Relaxed structures from a DFT study of the midpoint of the slip by 1/6[11-2] on (111) in a random fcc Al0.917Si0.083 alloy

They can include metastable forms and reference structures, such as a clean host or a free molecule. Learned potentials proposed many of the starting structures, and made any amorphous part.

The alloy (Al66Si6), relaxed in r2SCAN with the slip held at 50% of its length:
72
Lattice="8.4382 -4.8718 0 0 9.7436 0 -0.7032 0.406 13.8863" pbc="T T T"
Al 0.692 6.133 1.215
Al 2.06 8.509 1.21
Al 4.913 -1.225 1.281
Al 7.732 -1.2 1.285
Al 0.698 1.231 1.298
Al 3.503 1.22 1.287
Al 6.318 1.229 1.304
Al 4.975 3.649 1.324
Al 2.111 3.665 1.272
Si 7.723 3.661 1.322
Al 6.361 6.036 1.327
Al 3.542 6.066 1.293
Al 7.732 -2.854 3.61
Al 3.496 -0.406 3.574
Al 6.329 -0.404 3.597
Al 2.119 2.038 3.605
Al 4.92 2.044 3.618
Al 7.72 2.066 3.575
Al 0.702 4.482 3.572
Al 3.515 4.461 3.6
Al 2.09 6.912 3.568
Al 4.921 6.894 3.599
Al 0.662 9.333 3.569
Si 6.28 4.469 3.695
Al 6.329 -2.033 5.904
Al 2.099 0.414 5.882
Al 4.909 0.421 5.892
Al 7.734 0.419 5.881
Al 0.715 2.852 5.894
Si 3.513 2.862 5.899
Al 6.326 2.85 5.911
Al 2.107 5.279 5.88
Al 4.916 5.26 5.891
Al 7.727 5.264 5.906
Al 0.685 7.722 5.897
Al 3.505 7.709 5.881
Al 4.919 -1.221 8.187
Al 7.746 -1.213 8.199
Al 0.702 1.217 8.19
Al 3.519 1.233 8.181
Al 6.337 1.235 8.192
Al 2.117 3.662 8.182
Al 4.937 3.65 8.19
Si 7.735 3.657 8.196
Al 0.692 6.1 8.19
Al 3.514 6.082 8.188
Al 6.338 6.069 8.193
Al 2.086 8.525 8.188
Al 7.744 -2.851 10.5
Al 3.517 -0.401 10.475
Al 6.343 -0.413 10.484
Al 4.935 2.039 10.506
Al 7.74 2.024 10.476
Al 2.111 2.052 10.479
Si 0.727 4.464 10.451
Al 3.515 4.465 10.491
Al 6.347 4.452 10.494
Al 2.1 6.889 10.474
Al 4.923 6.893 10.494
Al 0.697 9.329 10.481
Si 0.721 7.669 12.696
Al 6.338 -2.055 12.814
Al 2.119 0.414 12.768
Al 4.939 0.411 12.794
Al 7.753 0.385 12.755
Al 0.707 2.843 12.776
Al 3.535 2.856 12.814
Al 6.392 2.85 12.841
Al 7.762 5.216 12.846
Al 2.086 5.291 12.778
Al 4.915 5.283 12.793
Al 3.488 7.719 12.789

The alloy (Al66Si6), relaxed in r2SCAN with the slip held at 50% of its length:
72
Lattice="8.4382 -4.8718 0 0 9.7436 0 0 -0.812 13.8937" pbc="T T T"
Al 2.792 -1.634 1.149
Al 7.046 -4.059 1.174
Al 5.622 -1.629 1.178
Al 1.399 0.775 1.199
Al 4.224 0.816 1.208
Al 7.047 0.81 1.192
Al 2.815 3.247 1.196
Si 8.409 3.246 1.172
Al 0.015 3.252 1.185
Al 1.381 5.737 1.194
Al 4.209 5.675 1.191
Al 5.67 3.25 1.26
Al 1.349 8.124 3.515
Al 8.42 -4.065 3.584
Al 4.202 -1.607 3.555
Al 7.019 -1.616 3.569
Al 2.806 0.816 3.587
Al 8.423 0.822 3.596
Al 5.628 0.865 3.589
Al 4.205 3.243 3.6
Si 7.04 3.24 3.626
Al 1.402 3.253 3.58
Al 5.635 5.646 3.56
Al 2.795 5.7 3.575
Al 7.033 -3.249 5.888
Al 2.799 -0.804 5.869
Al 5.612 -0.789 5.873
Al 8.435 -0.808 5.884
Al 1.416 1.624 5.886
Si 4.203 1.64 5.916
Al 7.027 1.636 5.901
Al 5.624 4.041 5.877
Al 2.808 4.06 5.887
Al 1.392 6.508 5.89
Al 4.217 6.496 5.871
Al -0.001 8.919 5.882
Al 5.627 -2.438 8.175
Al 1.406 -0.005 8.182
Al 4.217 0.01 8.171
Al 7.043 0.016 8.183
Al 0.012 2.439 8.19
Al 2.811 2.443 8.188
Al 5.634 2.434 8.178
Al 1.396 4.883 8.184
Al 4.216 4.867 8.181
Al 7.043 4.852 8.18
Si 0.003 7.315 8.173
Al 2.796 7.308 8.176
Al 4.22 -1.626 10.471
Al 7.055 -1.622 10.48
Al 0.017 0.81 10.482
Al 2.814 0.823 10.48
Al 5.636 0.815 10.485
Al 4.213 3.244 10.488
Al 7.05 3.235 10.468
Si 1.421 3.258 10.486
Al 0.013 5.688 10.469
Al 2.793 5.67 10.483
Al 5.63 5.671 10.476
Al 1.4 8.102 10.471
Si 1.408 6.469 12.748
Al 7.048 -3.254 12.771
Al 2.81 -0.825 12.766
Al 5.634 -0.808 12.781
Al 1.414 1.625 12.771
Al 4.233 1.624 12.798
Al 7.063 1.626 12.793
Al 5.641 4.045 12.781
Al 0.02 4.074 12.767
Al 2.809 4.06 12.782
Al 4.214 6.483 12.766
Al 0.024 8.891 12.783

The alloy (Al66Si6), relaxed in r2SCAN with the slip held at 50% of its length:
72
Lattice="8.4382 -4.8718 0 0 9.7436 0 0.7032 0.406 13.8857" pbc="T T T"
Al 5.63 -1.617 1.174
Al 8.445 -1.621 1.188
Al 1.392 0.795 1.171
Al 4.22 0.817 1.187
Al 7.038 0.827 1.183
Si 8.44 3.233 1.161
Al 2.819 3.251 1.186
Al 5.641 3.252 1.201
Al 1.406 5.707 1.154
Al 4.214 5.677 1.187
Al 7.037 5.667 1.181
Al 2.785 8.114 1.169
Si 7.057 4.069 3.409
Al 8.407 -3.275 3.498
Al 4.201 -0.797 3.481
Al 7.026 -0.8 3.494
Al 2.776 1.609 3.468
Al 8.43 1.637 3.456
Al 5.631 1.675 3.546
Al 1.407 4.064 3.478
Al 4.247 4.054 3.543
Al 2.795 6.508 3.489
Al 5.604 6.503 3.472
Al 1.344 8.916 3.486
Al 7.705 2.864 5.809
Al 6.319 5.229 5.802
Al 4.918 -2.034 5.864
Al 7.735 -2.039 5.874
Al 0.723 0.405 5.904
Al 3.529 0.428 5.866
Al 6.332 0.414 5.884
Si 4.885 2.845 5.938
Al 2.135 2.856 5.861
Al 0.694 5.291 5.855
Al 3.508 5.291 5.877
Al 2.083 7.725 5.884
Al 6.347 3.652 8.15
Al 7.739 -3.673 8.168
Al 3.497 -1.224 8.17
Al 6.324 -1.224 8.18
Al 2.113 1.22 8.186
Al 4.927 1.221 8.177
Al 7.75 1.249 8.16
Al 0.708 3.661 8.173
Al 3.51 3.663 8.186
Al 2.096 6.098 8.184
Al 4.923 6.079 8.164
Si 0.708 8.533 8.178
Al 6.332 -2.854 10.47
Al 2.104 -0.423 10.461
Al 4.918 -0.408 10.469
Al 7.758 -0.402 10.466
Al 0.718 2.028 10.471
Al 3.515 2.038 10.477
Al 6.341 2.036 10.47
Si 2.123 4.475 10.47
Al 4.923 4.461 10.466
Al 7.753 4.451 10.459
Al 0.714 6.906 10.465
Al 3.501 6.891 10.478
Si 2.114 7.695 12.746
Al 4.914 -2.04 12.768
Al 7.75 -2.037 12.769
Al 0.723 0.367 12.768
Al 3.506 0.386 12.765
Al 6.339 0.411 12.765
Al 2.114 2.844 12.763
Al 4.932 2.841 12.774
Al 7.772 2.846 12.782
Al 0.724 5.288 12.755
Al 3.519 5.274 12.761
Al 6.347 5.263 12.768

The alloy (Al66Si6), relaxed in r2SCAN with the slip held at 50% of its length:
72
Lattice="8.4382 -4.8718 0 0 9.7436 0 -0.7032 0.406 13.8842" pbc="T T T"
Al 5.627 -1.62 1.168
Al 1.399 0.799 1.171
Al 4.22 0.819 1.173
Al 7.045 0.83 1.175
Al 0.004 3.245 1.179
Al 2.812 3.25 1.166
Al 5.65 3.253 1.183
Al 1.399 5.709 1.159
Al 4.22 5.682 1.164
Al 7.044 5.653 1.189
Si -0.008 8.116 1.187
Al 2.78 8.11 1.152
Al 5.622 -3.246 3.458
Al 4.204 -0.802 3.456
Al 7.026 -0.801 3.485
Al -0.015 1.603 3.495
Al 2.808 1.627 3.473
Al 5.633 1.652 3.484
Si 7.029 4.049 3.461
Al 1.396 4.065 3.467
Al 4.221 4.068 3.454
Al -0.024 6.523 3.476
Al 2.794 6.501 3.46
Al 1.354 8.926 3.456
Si 4.235 2.46 5.702
Al 5.617 4.884 5.717
Al 4.211 -2.432 5.759
Al 7.033 -2.427 5.791
Al 2.787 -0.008 5.751
Al 5.599 0.043 5.789
Al 1.438 2.43 5.795
Al 7.014 2.473 5.836
Al 2.824 4.838 5.773
Al -0.004 4.877 5.793
Al 1.406 7.291 5.758
Al -0.033 9.718 5.827
Al 4.921 -1.228 8.147
Al 3.534 1.244 8.086
Al 4.943 3.629 8.087
Al 6.345 6.047 8.14
Al 3.511 6.084 8.146
Al 2.075 8.535 8.141
Al 7.748 -1.219 8.19
Al 0.71 1.226 8.173
Al 6.36 1.207 8.191
Al 2.079 3.688 8.195
Si 7.728 3.659 8.2
Al 0.689 6.124 8.168
Al 3.515 -0.401 10.436
Al 6.341 4.447 10.443
Al 7.744 -2.854 10.473
Al 6.345 -0.415 10.474
Al 2.117 2.041 10.458
Al 4.927 2.036 10.451
Al 7.75 2.028 10.468
Si 0.712 4.485 10.506
Al 3.521 4.465 10.454
Al 2.098 6.897 10.47
Al 4.927 6.891 10.452
Al 0.702 9.322 10.456
Al 2.102 0.388 12.748
Al 0.707 2.846 12.749
Si 0.709 7.692 12.744
Al 3.513 7.707 12.75
Al 6.341 -2.044 12.769
Al 4.929 0.41 12.752
Al 7.752 0.417 12.757
Al 3.528 2.843 12.764
Al 6.366 2.845 12.766
Al 7.753 5.232 12.771
Al 2.113 5.28 12.753
Al 4.942 5.266 12.754

The alloy (Al66Si6), relaxed in r2SCAN with the slip held at 50% of its length:
72
Lattice="8.4382 -4.8718 0 0 9.7436 0 0 -0.812 13.8884" pbc="T T T"
Al 2.782 -1.629 1.141
Si 0.003 8.115 1.141
Al 7.047 -4.093 1.176
Al 5.622 -1.62 1.166
Al 1.396 0.795 1.153
Al 4.21 0.818 1.159
Al 7.038 0.833 1.165
Al 0.003 3.247 1.168
Al 2.812 3.25 1.164
Al 5.654 3.255 1.179
Al 1.399 5.705 1.153
Al 4.224 5.681 1.161
Al 1.361 -0.813 3.443
Al 8.421 1.66 3.445
Al 5.629 -3.258 3.461
Al 8.429 -3.263 3.471
Al 4.204 -0.804 3.451
Al 7.03 -0.801 3.47
Al 2.805 1.63 3.467
Al 5.619 1.646 3.47
Si 7.016 4.049 3.475
Al 1.399 4.068 3.462
Al 4.215 4.061 3.466
Al 2.795 6.504 3.457
Al 4.222 -2.44 5.749
Al 2.806 0.017 5.743
Si 4.197 2.451 5.737
Al 5.625 4.857 5.744
Al 1.394 7.32 5.743
Al 8.426 -4.883 5.753
Al 7.043 -2.439 5.78
Al 5.617 0.018 5.763
Al 8.435 0.01 5.765
Al 1.412 2.443 5.784
Al 7.018 2.445 5.755
Al 2.809 4.861 5.768
Al 2.831 -1.618 8.027
Al 5.602 3.242 8.026
Si 0.002 8.119 8.002
Al 7.046 -4.098 8.081
Al 5.645 -1.628 8.068
Al 1.397 0.759 8.055
Al 4.219 0.832 8.058
Al 7.045 0.849 8.076
Al 2.784 3.245 8.116
Al 0.025 3.254 8.137
Al 4.215 5.673 8.066
Al 1.392 5.752 8.055
Al 4.199 -1.628 10.435
Al 2.806 0.835 10.435
Al 7.074 3.244 10.372
Al 2.798 5.658 10.448
Al 5.631 5.669 10.444
Al 1.382 8.098 10.374
Al 7.019 -1.627 10.477
Al 5.635 0.81 10.45
Al 0.021 0.866 10.46
Al 4.243 3.239 10.453
Si 1.43 3.272 10.516
Al 0.024 5.633 10.465
Al 2.794 -0.835 12.724
Al 7.068 1.632 12.749
Al 5.66 4.048 12.744
Al 4.215 6.487 12.746
Al 0.022 8.892 12.73
Al 7.044 -3.262 12.769
Al 5.62 -0.805 12.758
Al 1.416 1.624 12.754
Al 4.231 1.624 12.763
Al 0.009 4.065 12.767
Al 2.827 4.063 12.755
Si 1.41 6.476 12.757

The alloy (Al66Si6), relaxed in r2SCAN with the slip held at 50% of its length:
72
Lattice="8.4382 -4.8718 0 0 9.7436 0 0.7032 0.406 13.8899" pbc="T T T"
Al 8.443 -1.616 1.125
Al 4.22 0.811 1.146
Al 7.047 0.827 1.131
Al 1.395 5.696 1.141
Al 5.621 -1.621 1.152
Al 1.401 0.816 1.152
Al 2.812 3.235 1.156
Al 5.654 3.242 1.16
Si 8.427 3.262 1.168
Al 4.226 5.676 1.171
Al 7.037 5.654 1.186
Al 2.783 8.119 1.15
Al 4.202 -0.804 3.448
Al 7.031 -0.8 3.44
Al 8.418 1.66 3.442
Al 1.402 4.065 3.446
Al 1.359 8.934 3.438
Al 8.427 -3.258 3.456
Al 2.815 1.628 3.463
Al 5.628 1.644 3.454
Si 7.009 4.044 3.471
Al 4.224 4.054 3.455
Al 2.79 6.507 3.452
Al 5.619 6.489 3.46
Al 2.802 0.006 5.75
Al 5.615 0.018 5.742
Al 8.437 0.01 5.741
Al 2.813 4.868 5.744
Al 5.621 4.857 5.746
Al 7.031 -2.438 5.75
Al 1.419 2.434 5.753
Si 4.226 2.453 5.754
Al 7.024 2.452 5.754
Al 8.425 4.86 5.751
Al 1.386 7.32 5.758
Al 4.205 7.307 5.761
Al 8.451 -1.629 8.047
Al 4.221 0.82 8.026
Al 7.034 0.826 8.024
Al 2.827 3.243 8.033
Al 5.636 3.256 8.042
Si 8.442 3.269 8.028
Al 1.404 5.696 8.047
Al 5.628 -1.625 8.05
Al 1.401 0.79 8.056
Al 4.209 5.686 8.066
Al 7.038 5.676 8.054
Al 2.788 8.115 8.076
Al 4.251 -0.804 10.339
Al 2.82 1.609 10.335
Al 5.63 1.64 10.337
Al 8.419 1.639 10.281
Si 1.431 4.038 10.268
Al 7.043 4.061 10.337
Al 8.473 -3.246 10.374
Al 7.085 -0.812 10.355
Al 4.182 4.061 10.37
Al 2.771 6.491 10.436
Al 5.621 6.488 10.37
Al 1.413 8.903 10.417
Al 0.746 5.282 12.639
Al 4.893 -2.04 12.739
Al 3.489 0.382 12.726
Al 6.346 0.408 12.717
Al 4.938 2.828 12.736
Al 7.809 2.843 12.716
Al 2.098 2.858 12.671
Al 6.354 5.249 12.745
Al 7.715 -2.051 12.761
Al 0.714 0.394 12.776
Al 3.554 5.273 12.781
Si 2.098 7.712 12.818
